Relaxed structures: NaTaOCl4

One point defect at a time was put into a sheet of NaTaOCl4: Ta vacancy; Na vacancy. The perfect cell has 28 atoms. Its lattice was held, and the atoms relaxed.

A sheet of NaTaOCl4, relaxed in r2SCAN (VASP):
28
Lattice="-6.8562 7.6964 0 -6.8562 -7.6964 0 0 0 16.3788" pbc="T T F"
Cl -8.788 -1.922 6.354
Cl -1.931 -1.922 6.354
Cl -8.788 1.926 6.354
Cl -1.931 1.926 6.354
Cl -5.333 -5.771 6.711
Cl -5.333 -1.922 6.711
Cl -5.333 1.926 6.711
Cl -5.333 5.774 6.711
Na -6.856 -7.695 8.189
O -10.284 -3.846 8.189
Na -6.856 -3.846 8.189
O -3.428 -3.846 8.189
Ta -10.284 -1.922 8.189
Ta -3.428 -1.922 8.189
O -10.284 0.002 8.189
Na -6.856 0.002 8.189
O -3.428 0.002 8.189
Ta -10.284 1.926 8.189
Ta -3.428 1.926 8.189
Na -6.856 3.85 8.189
Cl -8.38 -5.771 9.667
Cl -8.38 -1.922 9.667
Cl -8.38 1.926 9.667
Cl -8.38 5.774 9.667
Cl -11.781 -1.922 10.025
Cl -4.925 -1.922 10.025
Cl -11.781 1.926 10.025
Cl -4.925 1.926 10.025

A sheet of NaTaOCl4, relaxed in PBEsol (VASP):
28
Lattice="-6.7919 7.7022 0 -6.7919 -7.7022 0 0 0 16.3788" pbc="T T F"
Cl -8.575 -1.924 6.454
Cl -1.783 -1.924 6.454
Cl -8.575 1.927 6.454
Cl -1.783 1.927 6.454
Cl -5.186 -5.775 6.608
Cl -5.186 -1.924 6.608
Cl -5.186 1.927 6.608
Cl -5.186 5.778 6.608
Na -6.792 -7.7 8.189
O -10.188 -3.849 8.189
Na -6.792 -3.849 8.189
O -3.396 -3.849 8.189
Ta -10.188 -1.924 8.189
Ta -3.396 -1.924 8.189
O -10.188 0.002 8.189
Na -6.792 0.002 8.189
O -3.396 0.002 8.189
Ta -10.188 1.927 8.189
Ta -3.396 1.927 8.189
Na -6.792 3.853 8.189
Cl -8.398 -5.775 9.771
Cl -8.398 -1.924 9.771
Cl -8.398 1.927 9.771
Cl -8.398 5.778 9.771
Cl -11.801 -1.924 9.924
Cl -5.009 -1.924 9.924
Cl -11.801 1.927 9.924
Cl -5.009 1.927 9.924

A neutral Ta vacancy in a sheet of NaTaOCl4, 28-atom cell, spin-polarized, relaxed in r2SCAN (VASP):
27
Lattice="-6.8562 7.6964 0 -6.8562 -7.6964 0 0 0 16.3788" pbc="T T F"
Cl -9.133 1.926 5.709
Cl -11.463 -1.96 6.136
Cl -4.607 -1.885 6.136
Cl -4.633 1.926 6.107
Cl -8.215 -1.878 6.942
Cl -8.215 5.73 6.942
Cl -8.143 -5.771 7.027
Cl -8.033 1.926 7.356
Na -6.16 -0.131 7.487
Na -6.16 3.982 7.487
Ta -3.428 -2.244 8.189
Ta -10.284 -1.601 8.189
O -3.428 0.019 8.189
O -10.284 0.125 8.189
Ta -3.428 1.926 8.189
O -10.284 3.727 8.189
O -3.428 3.833 8.189
Na -7.553 -3.714 8.892
Na -0.696 -0.131 8.892
Cl -5.68 -5.771 9.023
Cl -5.498 -1.967 9.437
Cl -5.569 1.926 9.351
Cl -5.498 5.819 9.437
Cl -9.106 -1.96 10.243
Cl -2.249 -1.885 10.243
Cl -2.224 1.926 10.272
Cl -11.435 1.926 10.67

A neutral Ta vacancy in a sheet of NaTaOCl4, 28-atom cell, spin-polarized, relaxed in PBEsol (VASP):
27
Lattice="-6.7919 7.7022 0 -6.7919 -7.7022 0 0 0 16.3788" pbc="T T F"
Cl -9.13 1.927 5.782
Cl -11.367 -1.941 6.127
Cl -4.575 -1.907 6.127
Cl -4.566 1.927 6.093
Cl -8.13 -1.96 6.944
Cl -8.13 5.815 6.944
Cl -8.027 -5.775 7.073
Na -6.124 -0.122 7.414
Cl -8.004 1.927 7.418
Na -6.124 3.977 7.414
Ta -3.396 -2.133 8.189
Ta -10.188 -1.715 8.189
O -10.188 0.038 8.189
O -3.396 0.031 8.189
Ta -3.396 1.927 8.189
O -10.188 3.817 8.189
O -3.396 3.823 8.189
Cl -5.58 -5.775 8.961
Na -7.46 -3.725 8.965
Na -0.668 -0.122 8.965
Cl -5.557 1.927 9.306
Cl -5.454 -1.887 9.434
Cl -5.454 5.742 9.434
Cl -9.009 -1.941 10.252
Cl -2.217 -1.907 10.252
Cl -2.226 1.927 10.285
Cl -11.245 1.927 10.597

A neutral Na vacancy in a sheet of NaTaOCl4, 28-atom cell, spin-polarized, relaxed in r2SCAN (VASP):
27
Lattice="-6.8562 7.6964 0 -6.8562 -7.6964 0 0 0 16.3788" pbc="T T F"
Cl -5.11 -5.731 6.487
Cl -1.756 -1.967 6.476
Cl -1.756 1.971 6.476
Cl -5.11 5.734 6.487
Cl -8.554 -1.919 6.559
Cl -5.169 -1.923 6.567
Cl -8.554 1.922 6.559
Cl -5.169 1.927 6.567
Na -6.856 -3.92 8.189
O -10.284 -3.846 8.189
O -3.428 -3.846 8.189
Ta -10.352 -1.921 8.191
Ta -3.361 -1.921 8.188
O -10.301 0.002 8.194
Na -6.856 0.002 8.189
O -3.412 0.002 8.185
Ta -10.352 1.925 8.191
Ta -3.361 1.925 8.188
Na -6.856 3.923 8.189
Cl -8.543 -1.923 9.812
Cl -5.158 -1.919 9.819
Cl -8.543 1.927 9.812
Cl -5.158 1.922 9.819
Cl -8.603 -5.731 9.892
Cl -5.1 -5.726 9.903
Cl -11.956 -1.967 9.903
Cl -8.603 5.734 9.892

A neutral Na vacancy in a sheet of NaTaOCl4, 28-atom cell, spin-polarized, relaxed in PBEsol (VASP):
27
Lattice="-6.7919 7.7022 0 -6.7919 -7.7022 0 0 0 16.3788" pbc="T T F"
Cl -5.083 -5.733 6.502
Cl -1.744 -1.975 6.464
Cl -1.744 1.979 6.464
Cl -5.083 5.737 6.502
Cl -8.485 -1.916 6.553
Cl -5.133 -1.925 6.578
Cl -8.485 1.92 6.553
Cl -5.133 1.929 6.578
Na -6.792 -3.913 8.189
O -10.188 -3.849 8.189
O -3.396 -3.849 8.189
Ta -10.254 -1.923 8.193
Ta -3.33 -1.923 8.185
O -10.213 0.002 8.199
Na -6.792 0.002 8.189
O -3.371 0.002 8.18
Ta -10.254 1.926 8.193
Ta -3.33 1.926 8.185
Na -6.792 3.917 8.189
Cl -8.45 -1.925 9.801
Cl -5.099 -1.916 9.826
Cl -8.45 1.929 9.801
Cl -5.099 1.92 9.826
Cl -8.501 -5.733 9.876
Cl -5.048 -5.724 9.915
Cl -11.84 -1.975 9.915
Cl -8.501 5.737 9.876
